Relaxed surfaces of Sc3Ir2In3 (P-62m)

Miller indices refer to the conventional cell with roughly a = 7.6 Å, c = 3.2 Å. A slab's termination, or an adsorbate's site, needn't be the most stable one. Unless it was free, the lattice is the bulk crystal's, which may come from another functional.

A (10-10) slab (12 In, 8 Ir and 12 Sc atoms), relaxed in r2SCAN:
32
Lattice="3.2412 0 0 0 14.9984 0 0 0 27.889" pbc="T T F"
In 1.621 5.774 7.455
Sc 0 3.173 7.743
In 1.621 0.796 8.892
In 1.621 8.507 8.865
Ir 1.621 3.744 9.63
Ir 1.621 11.125 9.754
Sc 0 13.313 10.102
Sc 0 6.011 10.221
Sc 0 2.097 11.249
Sc 0 9.744 11.289
Ir 1.621 14.934 11.705
Ir 1.621 7.556 11.762
In 1.621 4.642 12.424
In 1.621 12.165 12.406
In 1.621 1.949 13.945
Sc 0 6.924 13.945
In 1.621 9.517 13.945
Sc 0 14.423 13.945
In 1.621 4.642 15.465
In 1.621 12.165 15.483
Ir 1.621 7.556 16.127
Ir 1.621 14.934 16.184
Sc 0 2.097 16.64
Sc 0 9.744 16.6
Sc 0 6.011 17.668
Sc 0 13.313 17.787
Ir 1.621 11.125 18.135
Ir 1.621 3.744 18.259
In 1.621 0.796 18.997
In 1.621 8.507 19.024
Sc 0 3.173 20.146
In 1.621 5.774 20.434

A (10-10) slab with CO added as an adsorbate (1 C, 24 In, 16 Ir, 1 O and 24 Sc atoms), relaxed in r2SCAN with the first 48 atoms held:
66
Lattice="6.4825 0 0 0 14.9984 0 0 0 27.889" pbc="T T F"
In 1.621 5.774 6.205
In 4.862 5.774 6.205
Sc 0 3.173 6.493
Sc 3.241 3.173 6.493
In 1.621 0.796 7.642
In 4.862 0.796 7.642
In 1.621 8.507 7.615
In 4.862 8.507 7.615
Ir 1.621 3.744 8.38
Ir 4.862 3.744 8.38
Ir 1.621 11.125 8.504
Ir 4.862 11.125 8.504
Sc 0 13.313 8.852
Sc 3.241 13.313 8.852
Sc 0 6.011 8.971
Sc 3.241 6.011 8.971
Sc 0 2.097 9.999
Sc 3.241 2.097 9.999
Sc 0 9.744 10.039
Sc 3.241 9.744 10.039
Ir 1.621 7.556 10.512
Ir 4.862 7.556 10.512
Ir 1.621 14.934 10.455
Ir 4.862 14.934 10.455
In 1.621 4.642 11.174
In 4.862 4.642 11.174
In 1.621 12.165 11.156
In 4.862 12.165 11.156
In 1.621 1.949 12.695
In 4.862 1.949 12.695
Sc 0 6.924 12.695
Sc 3.241 6.924 12.695
In 1.621 9.517 12.695
In 4.862 9.517 12.695
Sc 0 14.423 12.695
Sc 3.241 14.423 12.695
In 1.621 4.642 14.215
In 4.862 4.642 14.215
In 1.621 12.165 14.233
In 4.862 12.165 14.233
Ir 1.621 7.556 14.877
Ir 4.862 7.556 14.877
Ir 1.621 14.934 14.934
Ir 4.862 14.934 14.934
Sc 0 2.097 15.39
Sc 3.241 2.097 15.39
Sc 0 9.744 15.35
Sc 3.241 9.744 15.35
Sc 3.247 6.001 16.419
Sc 6.477 6.002 16.42
Sc 3.243 13.368 16.558
Sc 6.48 13.37 16.558
Ir 4.863 11.152 16.894
Ir 1.619 3.765 17.014
Ir 4.863 3.75 17.003
Ir 1.618 11.273 17.104
In 1.621 0.854 17.734
In 1.622 8.499 17.656
In 4.862 0.833 17.755
In 4.862 8.489 17.759
Sc 3.247 3.207 18.901
Sc 6.476 3.206 18.903
C 1.616 11.787 18.896
In 1.62 5.826 19.165
In 4.861 5.796 19.194
O 1.613 12.02 20.029

A (10-10) slab with CO added as an adsorbate (1 C, 24 In, 16 Ir, 1 O and 24 Sc atoms), relaxed in r2SCAN with the first 48 atoms held:
66
Lattice="6.4825 0 0 0 14.9984 0 0 0 27.889" pbc="T T F"
In 1.621 5.774 6.205
In 4.862 5.774 6.205
Sc 0 3.173 6.493
Sc 3.241 3.173 6.493
In 1.621 0.796 7.642
In 4.862 0.796 7.642
In 1.621 8.507 7.615
In 4.862 8.507 7.615
Ir 1.621 3.744 8.38
Ir 4.862 3.744 8.38
Ir 1.621 11.125 8.504
Ir 4.862 11.125 8.504
Sc 0 13.313 8.852
Sc 3.241 13.313 8.852
Sc 0 6.011 8.971
Sc 3.241 6.011 8.971
Sc 0 2.097 9.999
Sc 3.241 2.097 9.999
Sc 0 9.744 10.039
Sc 3.241 9.744 10.039
Ir 1.621 7.556 10.512
Ir 4.862 7.556 10.512
Ir 1.621 14.934 10.455
Ir 4.862 14.934 10.455
In 1.621 4.642 11.174
In 4.862 4.642 11.174
In 1.621 12.165 11.156
In 4.862 12.165 11.156
In 1.621 1.949 12.695
In 4.862 1.949 12.695
Sc 0 6.924 12.695
Sc 3.241 6.924 12.695
In 1.621 9.517 12.695
In 4.862 9.517 12.695
Sc 0 14.423 12.695
Sc 3.241 14.423 12.695
In 1.621 4.642 14.215
In 4.862 4.642 14.215
In 1.621 12.165 14.233
In 4.862 12.165 14.233
Ir 1.621 7.556 14.877
Ir 4.862 7.556 14.877
Ir 1.621 14.934 14.934
Ir 4.862 14.934 14.934
Sc 0 2.097 15.39
Sc 3.241 2.097 15.39
Sc 0 9.744 15.35
Sc 3.241 9.744 15.35
Sc 0 6.031 16.43
Sc 3.241 5.984 16.407
Sc 3.241 13.477 16.547
Sc 0 13.5 16.605
Ir 1.614 3.779 17.011
Ir 4.868 3.778 17.01
Ir 1.817 11.14 16.963
Ir 4.666 11.14 16.963
In 1.663 8.441 17.716
In 4.82 8.441 17.716
C 0 11.42 17.699
In 1.622 0.908 17.766
In 4.859 0.908 17.766
O 0 12.408 18.503
Sc 0 3.238 18.918
Sc 3.241 3.242 18.912
In 1.62 5.812 19.22
In 4.861 5.812 19.219

A (11-21) slab (15 In, 10 Ir and 15 Sc atoms), relaxed in r2SCAN with the first 13 atoms held:
40
Lattice="8.1697 0 0 -2.156 7.8801 0 0 0 26.0103" pbc="T T F"
Sc 6.179 3.584 11.012
Sc 1.826 6.905 11.012
Ir 4.085 1.784 11.204
Ir 0.643 4.411 11.204
In 4.564 5.98 12.354
Sc 2.737 3.586 12.815
In 2.257 0.447 13.081
In -0.164 2.295 13.081
Sc 5.268 0.71 13.464
Sc -0.705 5.269 13.464
Ir 5.371 3.469 13.656
Ir 1.929 6.096 13.656
In 5.85 7.665 14.806
In 1.918 2.514 7.543
Sc 0.139 0.182 8.06
In 5.681 4.884 8.117
In 3.212 6.768 8.117
Sc 4.869 1.843 8.623
Sc 0.493 5.182 8.623
Ir 2.761 0.096 8.748
Ir -0.636 2.688 8.748
In 3.263 4.276 9.88
Sc 1.42 1.86 10.434
In 6.712 0.622 10.639
In -1.171 6.638 10.639
Sc 4.014 5.26 15.292
In 3.53 2.128 15.562
In 1.121 3.967 15.562
Sc 6.574 2.441 15.91
Sc 0.62 6.985 15.91
Ir 6.617 5.212 16.156
Ir 3.281 7.758 16.156
In 1.197 1.568 17.798
Sc 5.373 7.04 17.756
In 4.807 3.852 18.101
In 2.447 5.653 18.101
Sc 4.241 0.795 18.283
Ir 6.691 1.856 18.335
Sc -0.352 4.3 18.283
Ir 0.024 6.944 18.335

A (20-21) slab (15 In, 10 Ir and 15 Sc atoms), relaxed in r2SCAN with the first 14 atoms held:
40
Lattice="7.4992 0 0 3.7496 9.1761 0 0 0 25.6054" pbc="T T F"
In 1.759 1.145 11.273
Ir 3.75 4.967 12.038
Sc 5.33 7.238 12.06
In 6.62 0.067 12.349
Sc 4.338 2.29 12.42
In 6.62 4.513 12.491
Sc 9.08 6.517 12.78
Ir 7.499 8.789 12.803
In 1.759 3.435 13.567
Ir 3.75 7.257 14.332
Sc 1.581 0.352 14.354
In 6.62 2.357 14.643
Sc 4.338 4.58 14.714
In 6.62 6.802 14.785
Sc 5.317 2.63 7.553
Ir 3.956 0.284 7.709
In 2.859 4.631 7.706
In 10.379 9.036 7.781
Sc 8.076 6.705 7.944
Sc 1.684 1.852 8.22
Ir 7.608 4.037 8.341
In 5.511 8.052 8.852
Ir 3.773 2.704 9.696
Sc 5.358 4.947 9.746
In 2.884 6.925 10.031
In 6.621 2.22 10.235
Sc 8.107 9.151 10.151
Sc 9.068 4.217 10.509
Ir 7.484 6.503 10.477
Sc 9.112 8.846 15.03
Ir 3.718 1.889 15.148
In 9.25 5.79 16.1
Ir 7.538 0.473 16.641
Sc 1.619 2.732 16.615
Sc 4.358 7.019 16.895
In 6.622 4.717 17.036
Ir 3.926 4.327 17.171
In 6.586 9.159 17.184
Sc 5.265 2.033 17.283
In 9.33 8.285 18.083

A (21-30) slab (15 In, 10 Ir and 15 Sc atoms), relaxed in r2SCAN with the first 13 atoms held:
40
Lattice="3.2412 0 0 0 19.841 0 0 0 25.9701" pbc="T T F"
Sc 0 6.489 10.892
In 1.621 18.179 10.965
Sc 0 10.365 11.156
Ir 1.621 15.589 12.359
Sc 0 2.987 12.576
In 1.621 8.416 12.845
Ir 1.621 11.338 13.178
In 1.621 0.332 13.268
Sc 0 13.575 13.346
In 1.621 5.424 13.42
Sc 0 17.451 13.611
Ir 1.621 2.834 14.814
Sc 0 10.073 15.031
Ir 1.621 1.291 7.685
In 1.621 14.256 7.728
Sc 0 8.619 7.908
In 1.621 5.943 8.245
In 1.621 11.246 8.276
Ir 1.621 16.899 8.405
Sc 0 19.131 8.445
Sc 0 3.206 8.669
Ir 1.621 8.486 9.872
Sc 0 15.779 10.19
In 1.621 1.299 10.416
Ir 1.621 4.226 10.621
In 1.621 13.063 10.743
In 1.621 15.485 15.313
In 1.621 7.423 15.701
Ir 1.621 18.433 15.692
Sc 0 0.867 15.808
In 1.621 12.489 15.871
Sc 0 4.752 15.969
Ir 1.621 9.781 17.327
Sc 0 17.16 17.361
In 1.621 2.818 17.914
Ir 1.621 5.568 17.872
Sc 0 7.723 18.229
Sc 0 11.559 18.308
In 1.621 14.433 18.282
In 1.621 19.636 18.369

A (10-10) slab (6 In, 4 Ir and 6 Sc atoms), relaxed in r2SCAN with the first 6 atoms held:
16
Lattice="3.2412 0 0 0 7.4992 0 0 0 26.3659" pbc="T T F"
In 1.621 0.879 10.898
Sc 0 3.161 12.421
In 1.621 5.741 12.421
In 1.621 0.879 13.945
Ir 1.621 3.75 14.586
Sc 0 5.919 15.159
In 1.621 4.682 7.362
Ir 1.621 7.282 8.26
Sc 0 1.999 8.579
Sc 0 5.91 9.817
Ir 1.621 3.649 10.086
Sc 0 2.233 16.158
Ir 1.621 0.055 16.778
In 1.621 4.568 17.489
Sc 0 6.909 18.657
In 1.621 1.999 19.01

A (31-40) slab (18 In, 12 Ir and 18 Sc atoms), relaxed in r2SCAN with the first 21 atoms held:
48
Lattice="3.2412 0 0 0 27.0388 0 0 0 25.5486" pbc="T T F"
Sc 0 5.088 10.77
In 1.621 23.058 10.827
Sc 0 1.203 10.858
Ir 1.621 25.999 10.894
Sc 0 17.628 11.053
Ir 1.621 10.4 11.494
In 1.621 20.132 11.672
In 1.621 15.047 11.983
In 1.621 3.299 12.628
Sc 0 12.367 12.571
Ir 1.621 6.24 12.695
Sc 0 8.483 12.66
Sc 0 24.908 12.854
Ir 1.621 17.679 13.295
In 1.621 0.373 13.473
In 1.621 22.327 13.784
In 1.621 10.579 14.43
Sc 0 19.647 14.372
Ir 1.621 13.519 14.496
Sc 0 15.762 14.461
Sc 0 5.149 14.655
Sc 0 2.957 7.667
In 1.621 5.552 7.986
Ir 1.621 22.819 8.114
In 1.621 0.388 8.27
In 1.621 15.919 8.771
Sc 0 24.805 8.979
Sc 0 20.893 9.068
Ir 1.621 18.642 9.233
Sc 0 10.344 9.518
Ir 1.621 3.108 9.638
In 1.621 13.012 9.656
In 1.621 7.718 10.073
Ir 1.621 24.856 15.212
In 1.621 7.625 15.268
In 1.621 2.546 15.529
Sc 0 26.956 16.038
Ir 1.621 20.708 16.133
Sc 0 12.397 16.313
Sc 0 22.904 16.311
In 1.621 17.898 16.384
Ir 1.621 5.02 16.964
In 1.621 14.926 17.081
In 1.621 9.783 17.49
Sc 0 6.895 17.763
Ir 1.621 0.862 17.895
Sc 0 3.046 18.019
In 1.621 25.183 18.146

A (11-20) slab (9 In, 6 Ir and 9 Sc atoms), relaxed in r2SCAN with the first 8 atoms held:
24
Lattice="3.2412 0 0 0 12.989 0 0 0 25.2695" pbc="T T F"
Ir 1.621 2.165 11.2
Ir 1.621 10.824 11.2
Sc 0 0 11.788
Sc 0 3.757 12.78
Sc 0 9.232 12.78
In 1.621 6.495 12.958
In 1.621 1.523 14.07
In 1.621 11.466 14.07
Ir 1.621 4.421 7.68
Ir 1.621 8.568 7.68
Sc 0 6.495 8.13
In 1.621 0 9.117
Sc 0 2.753 9.062
Sc 0 10.236 9.062
In 1.621 4.964 10.371
In 1.621 8.025 10.371
Ir 1.621 4.321 14.985
Ir 1.621 8.668 14.985
Sc 0 6.495 15.562
Sc 0 2.765 16.424
Sc 0 10.224 16.424
In 1.621 0 16.835
In 1.621 4.98 17.854
In 1.621 8.009 17.854

A (31-40) slab (36 In, 24 Ir and 36 Sc atoms), relaxed in r2SCAN with the first 38 atoms held:
96
Lattice="3.2412 0 0 0 54.0776 0 0 0 25.7075" pbc="T T F"
Sc 0 1.203 10.858
Ir 1.621 25.999 10.894
Sc 0 28.242 10.858
Ir 1.621 53.038 10.894
Sc 0 17.628 11.053
Sc 0 44.667 11.053
Ir 1.621 10.4 11.494
Ir 1.621 37.438 11.494
In 1.621 20.132 11.672
In 1.621 47.171 11.672
In 1.621 15.047 11.983
In 1.621 42.086 11.983
In 1.621 3.299 12.628
Sc 0 12.367 12.571
In 1.621 30.338 12.628
Sc 0 39.406 12.571
Ir 1.621 6.24 12.695
Sc 0 8.483 12.66
Ir 1.621 33.278 12.695
Sc 0 35.522 12.66
Sc 0 24.908 12.854
Sc 0 51.947 12.854
Ir 1.621 17.679 13.295
Ir 1.621 44.718 13.295
In 1.621 0.373 13.473
In 1.621 27.411 13.473
In 1.621 22.327 13.784
In 1.621 49.366 13.784
In 1.621 10.579 14.43
Sc 0 19.647 14.372
In 1.621 37.618 14.43
Sc 0 46.686 14.372
Ir 1.621 13.519 14.496
Sc 0 15.762 14.461
Ir 1.621 40.558 14.496
Sc 0 42.801 14.461
Sc 0 5.149 14.655
Sc 0 32.187 14.655
Sc 0 2.96 7.691
In 1.621 31.823 7.778
In 1.621 5.557 8.001
Ir 1.621 49.847 8.133
Ir 1.621 22.829 8.185
In 1.621 0.385 8.279
In 1.621 27.593 8.314
In 1.621 15.916 8.776
In 1.621 42.948 8.777
Sc 0 24.844 8.976
Sc 0 51.826 9.008
Sc 0 20.852 9.067
Sc 0 47.919 9.07
Ir 1.621 18.631 9.213
Ir 1.621 45.67 9.227
Sc 0 10.359 9.516
Sc 0 37.382 9.522
In 1.621 13.021 9.642
Ir 1.621 3.125 9.659
Ir 1.621 30.059 9.73
In 1.621 40.037 9.658
In 1.621 7.742 10.068
In 1.621 34.723 10.058
Sc 0 5.145 10.796
Sc 0 32.092 10.786
In 1.621 23.047 10.867
In 1.621 50.06 10.857
Ir 1.621 24.967 15.173
Ir 1.621 51.894 15.213
In 1.621 7.629 15.27
In 1.621 34.67 15.256
In 1.621 2.548 15.528
In 1.621 29.612 15.545
Sc 0 53.996 16.038
Sc 0 27.002 16.085
Ir 1.621 47.746 16.132
Sc 0 12.388 16.307
In 1.621 17.753 16.296
Ir 1.621 20.943 16.267
Sc 0 39.439 16.313
Sc 0 49.943 16.31
Sc 0 23.162 16.378
In 1.621 44.938 16.384
Ir 1.621 5.023 16.964
Ir 1.621 32.106 16.952
In 1.621 14.872 17.104
In 1.621 41.967 17.082
In 1.621 9.779 17.493
In 1.621 36.839 17.491
Sc 0 6.897 17.765
Sc 0 19.837 17.837
Sc 0 33.979 17.765
Ir 1.621 0.864 17.894
Ir 1.621 28.021 17.919
Sc 0 3.049 18.017
Sc 0 30.172 18.042
In 1.621 52.224 18.145
In 1.621 25.305 18.229
